Relaxed structures from a DFT study of Hf(OtBu)4 adsorbed on TiN(111), with a full layer of NH in the places of the next N

They can include metastable forms and reference structures, such as a clean host or a free molecule. Learned potentials proposed many of the starting structures, and made any amorphous part.

A slab (C16H55HfN76O23Ti76), relaxed in vdW-DF2 with the first 76 atoms held:
247
Lattice="13.3432 0 0 -6.6716 11.5556 0 0 0 34.8432" pbc="T T F"
O 1.756 0.203 5.124
O 7.023 0.811 5.124
O 12.289 1.419 5.124
O 4.214 2.027 5.124
O 9.48 2.636 5.124
O 1.405 3.243 5.124
O 6.671 3.852 5.124
O -1.405 4.46 5.124
O 3.862 5.069 5.124
O 9.13 5.676 5.124
O 1.054 6.285 5.124
O 6.321 6.893 5.124
O -1.756 7.5 5.124
O 3.511 8.109 5.124
O -4.564 8.717 5.124
O 0.702 9.326 5.124
O 5.97 9.933 5.124
O -2.107 10.542 5.124
O 3.16 11.15 5.124
Ti 3.511 0.406 6.098
Ti 8.778 1.014 6.098
Ti 0.702 1.622 6.098
Ti 5.97 2.23 6.098
Ti 11.236 2.838 6.098
Ti 3.16 3.446 6.098
Ti 8.427 4.055 6.098
Ti 0.351 4.663 6.098
Ti 5.618 5.271 6.098
Ti -2.457 5.879 6.098
Ti 2.809 6.487 6.098
Ti 8.076 7.096 6.098
Ti 0 7.703 6.098
Ti 5.267 8.312 6.098
Ti -2.809 8.92 6.098
Ti 2.458 9.529 6.098
Ti -5.618 10.136 6.098
Ti -0.352 10.745 6.098
Ti 4.916 11.353 6.098
N 0 0 7.348
N 5.268 0.609 7.348
N 10.534 1.216 7.348
N 2.458 1.824 7.348
N 7.725 2.433 7.348
N -0.352 3.041 7.348
N 4.916 3.649 7.348
N 10.183 4.257 7.348
N 2.107 4.866 7.348
N 7.373 5.473 7.348
N -0.702 6.082 7.348
N 4.564 6.69 7.348
N -3.511 7.299 7.348
N 1.756 7.906 7.348
N 7.023 8.515 7.348
N -1.054 9.123 7.348
N 4.214 9.73 7.348
N -3.862 10.339 7.348
N 1.405 10.947 7.348
Ti 1.756 0.203 8.597
Ti 7.023 0.811 8.597
Ti 12.289 1.419 8.597
Ti 4.214 2.027 8.597
Ti 9.48 2.636 8.597
Ti 1.405 3.243 8.597
Ti 6.671 3.852 8.597
Ti -1.405 4.46 8.597
Ti 3.862 5.069 8.597
Ti 9.13 5.676 8.597
Ti 1.054 6.285 8.597
Ti 6.321 6.893 8.597
Ti -1.756 7.5 8.597
Ti 3.511 8.109 8.597
Ti -4.564 8.717 8.597
Ti 0.702 9.326 8.597
Ti 5.97 9.933 8.597
Ti -2.107 10.542 8.597
Ti 3.16 11.15 8.597
N 3.512 0.405 9.848
N 8.778 1.014 9.847
N 0.703 1.622 9.847
N 5.97 2.229 9.847
N 11.237 2.839 9.847
N 3.16 3.446 9.846
N 8.428 4.055 9.847
N 0.351 4.663 9.847
N 5.619 5.271 9.846
N -2.457 5.879 9.847
N 2.809 6.488 9.846
N 8.077 7.096 9.847
N 0 7.704 9.847
N 5.268 8.312 9.847
N -2.809 8.92 9.848
N 2.458 9.529 9.847
N -5.618 10.136 9.847
N -0.351 10.745 9.847
N 4.917 11.353 9.847
Ti 0.002 0 11.106
Ti 5.268 0.607 11.102
Ti 10.535 1.217 11.096
Ti 2.459 1.825 11.1
Ti 7.724 2.432 11.1
Ti -0.35 3.042 11.1
Ti 4.917 3.65 11.098
Ti 10.184 4.258 11.106
Ti 2.109 4.864 11.097
Ti 7.375 5.474 11.1
Ti -0.702 6.082 11.102
Ti 4.565 6.69 11.097
Ti -3.51 7.296 11.101
Ti 1.757 7.906 11.1
Ti 7.025 8.515 11.102
Ti -1.051 9.124 11.101
Ti 4.216 9.73 11.099
Ti -3.864 10.34 11.101
Ti 1.406 10.947 11.106
N 1.756 0.201 12.349
N 7.021 0.811 12.348
N 12.289 1.42 12.344
N 4.214 2.027 12.344
N 9.481 2.634 12.344
N 1.404 3.244 12.344
N 6.672 3.85 12.344
N -1.403 4.461 12.348
N 3.863 5.068 12.342
N 9.131 5.677 12.349
N 1.054 6.284 12.343
N 6.321 6.892 12.343
N -1.755 7.5 12.346
N 3.513 8.109 12.343
N -4.565 8.717 12.346
N 0.702 9.326 12.349
N 5.971 9.931 12.348
N -2.106 10.543 12.346
N 3.162 11.15 12.344
Ti 3.506 0.403 13.614
Ti 8.78 1.02 13.61
Ti 0.705 1.622 13.613
Ti 5.969 2.229 13.617
Ti 11.242 2.834 13.611
Ti 3.162 3.448 13.607
Ti 8.427 4.056 13.612
Ti 0.352 4.664 13.616
Ti 5.617 5.271 13.607
Ti -2.455 5.88 13.627
Ti 2.811 6.485 13.606
Ti 8.083 7.091 13.614
Ti 0.002 7.711 13.613
Ti 5.269 8.312 13.616
Ti -2.808 8.92 13.604
Ti 2.458 9.526 13.612
Ti -5.618 10.134 13.627
Ti -0.351 10.747 13.626
Ti 4.912 11.351 13.61
N 13.34 0.001 14.689
N 5.263 0.609 14.697
N 10.535 1.216 14.697
N 2.46 1.829 14.689
N 7.727 2.434 14.697
N -0.349 3.039 14.697
N 4.915 3.649 14.693
N 10.184 4.252 14.688
N 2.108 4.866 14.693
N 7.37 5.472 14.689
N -0.697 6.085 14.695
N 4.566 6.688 14.693
N -3.508 7.299 14.699
N 1.76 7.902 14.688
N 7.025 8.509 14.696
N -1.055 9.123 14.698
N 4.212 9.73 14.697
N -3.861 10.336 14.699
N 1.409 10.949 14.688
H 13.313 0.023 15.706
H 5.22 0.616 15.715
H 10.536 1.215 15.717
H 2.475 1.86 15.707
H 7.725 2.436 15.717
H -0.343 3.04 15.717
H 4.914 3.652 15.713
H 10.18 4.214 15.705
H 2.114 4.865 15.713
H 7.337 5.465 15.707
H -0.661 6.122 15.713
H 4.565 6.683 15.712
H -3.49 7.338 15.718
H 1.785 7.872 15.705
H 7.039 8.462 15.713
H -1.094 9.118 15.718
H 4.214 9.725 15.717
H -3.836 10.306 15.719
H 1.447 10.962 15.704
H 1.816 0.336 17.119
H 9.008 5.68 17.094
H 0.77 9.195 17.084
H 6.584 0.057 17.248
H -1.807 5.263 17.226
H 6.897 9.885 17.249
C 1.557 0.59 18.148
H 0.718 1.293 18.131
H 8.705 4.259 18.112
C 8.913 5.335 18.124
C 1.132 9.269 18.11
H 2.175 9.603 18.087
C 6.941 0.102 18.278
H 7.955 0.517 18.274
H -2.039 3.855 18.278
C -1.92 4.944 18.263
C 6.668 10.141 18.285
H 5.775 10.774 18.294
H 2.416 1.086 18.609
H 8.063 5.847 18.584
H 1.096 8.273 18.562
H 6.291 0.777 18.841
H -1.006 5.2 18.807
O -2.913 7.069 18.847
H 6.447 9.219 18.829
C -3.137 5.642 18.907
O -1.108 9.761 18.866
O -4.337 9.979 18.877
C 0.252 10.25 18.912
C -5.476 10.867 18.932
Hf -2.784 8.93 19.478
C 10.062 5.227 20.387
C 0.705 10.312 20.387
C -5.772 11.196 20.411
H 0.043 0.315 20.494
H 9.889 4.15 20.472
H 1.732 10.679 20.461
H 9.22 5.749 20.848
H 0.659 9.318 20.84
H 1.765 0.122 20.874
H -2.374 5.476 20.942
H 7.347 10.281 20.966
H 0.055 10.982 20.956
O -2.776 8.906 21.423
C -2.762 8.912 22.866
H -1.729 6.999 22.966
H 9.083 7.336 22.987
H -0.647 8.403 22.951
H -4.935 8.976 22.99
H -1.62 10.763 22.952
H -3.378 10.998 22.966
C -1.595 8.018 23.334
C -2.564 10.369 23.334
C -4.115 8.354 23.356
H -1.542 7.989 24.426
H -4.155 8.336 24.449
H -2.548 10.427 24.426
